Relaxed point defects in Mg4CN4 (Pnma)

Each is one defect in a periodic cell, named by the atoms that it adds and removes. Nearby atoms may have rearranged, and its site needn't be the most stable one. Unless it was free, the lattice is the bulk crystal's, which may come from another functional.

One N vacancy (C12Mg48N47, charge -2, atomic moments summing to 0.5 μB), relaxed in HSE06:
107
Lattice="0 -9.5164 0 -10.1438 0 0 0 0 -12.4549" pbc="T T T"
N -2.708 -8.83 -12.19
N -2.723 -5.627 -12.16
N -2.707 -2.431 -12.194
Mg -9.076 -5.484 -11.969
Mg -9.079 -2.319 -12.009
Mg -8.974 -8.662 -11.817
C -3.684 -9.28 -11.587
C -3.695 -6.095 -11.571
C -3.677 -2.904 -11.6
N -0.117 -7.087 -11.121
N -0.119 -3.89 -11.108
N -0.12 -0.721 -11.127
N -4.628 -6.569 -10.962
N -4.602 -3.382 -10.982
N -4.615 -0.221 -10.963
Mg -6.575 -7.067 -10.807
Mg -6.558 -3.901 -10.801
Mg -6.562 -0.745 -10.805
Mg -1.301 -8.645 -10.472
Mg -1.277 -5.475 -10.452
Mg -1.29 -2.324 -10.459
N -7.575 -8.672 -9.978
N -7.546 -5.495 -9.953
N -7.534 -2.325 -9.939
Mg -8.88 -7.042 -9.564
Mg -8.864 -3.895 -9.595
Mg -8.865 -0.758 -9.585
Mg -3.768 -7.067 -9.092
Mg -3.759 -3.935 -9.103
Mg -3.794 -0.744 -9.08
N -2.444 -5.506 -8.779
N -2.476 -8.669 -8.735
N -2.468 -2.336 -8.732
Mg -6.365 -8.678 -8.197
Mg -6.344 -5.506 -8.189
Mg -6.347 -2.342 -8.189
Mg -1.504 -0.74 -7.89
N -9.715 -7.626 -7.777
N -9.673 -4.436 -7.785
N -9.704 -1.264 -7.769
Mg -1.531 -7.077 -7.725
Mg -1.512 -3.941 -7.738
N -5.196 -7.095 -7.621
N -5.181 -3.922 -7.623
N -5.193 -0.744 -7.603
C -8.782 -8.06 -7.132
C -8.753 -4.885 -7.131
C -8.774 -1.721 -7.135
Mg -3.924 -8.604 -6.7
Mg -3.861 -5.501 -6.656
Mg -3.905 -2.411 -6.705
N -7.813 -8.506 -6.522
N -7.792 -5.337 -6.513
N -7.815 -2.179 -6.524
N -2.377 -6.938 -5.866
N -2.36 -4.064 -5.884
N -2.336 -0.735 -5.932
Mg -6.182 -7.069 -5.621
Mg -6.16 -3.95 -5.621
Mg -6.185 -0.746 -5.645
C -1.287 -0.762 -5.301
C -1.325 -6.273 -5.245
C -1.325 -4.725 -5.239
N -4.934 -8.673 -4.8
N -4.979 -5.504 -4.763
N -4.931 -2.341 -4.805
Mg -8.809 -8.57 -4.586
Mg -8.837 -5.502 -4.557
Mg -8.825 -2.452 -4.617
N -0.266 -0.778 -4.624
N -0.319 -6.926 -4.53
N -0.32 -4.082 -4.522
Mg -3.726 -7.054 -4.265
Mg -3.701 -3.943 -4.272
Mg -3.787 -0.746 -4.241
N -7.641 -0.726 -3.793
N -7.607 -7.064 -3.728
N -7.616 -3.892 -3.717
Mg -6.384 -8.667 -3.354
Mg -6.386 -2.312 -3.361
Mg -1.302 -8.493 -3.268
Mg -6.388 -5.482 -3.322
Mg -1.23 -2.471 -3.157
Mg -1.195 -5.494 -3.023
N -2.531 -0.712 -2.561
N -2.594 -3.904 -2.46
N -2.582 -7.062 -2.44
Mg -8.865 -7.051 -2.107
Mg -8.892 -3.928 -2.098
Mg -8.856 -0.755 -2.142
Mg -3.543 -8.659 -1.707
Mg -3.584 -5.465 -1.691
Mg -3.555 -2.296 -1.737
N -5.52 -8.21 -1.452
N -10.046 -2.308 -1.504
N -5.518 -1.826 -1.475
N -10.032 -5.523 -1.4
N -5.545 -5.032 -1.424
C -6.475 -7.749 -0.878
C -6.492 -4.542 -0.857
C -6.469 -1.367 -0.885
Mg -1.22 -0.839 -0.657
Mg -1.222 -6.971 -0.585
Mg -1.141 -3.898 -0.644
N -7.481 -7.299 -0.312
N -7.48 -4.066 -0.289
N -7.463 -0.915 -0.308
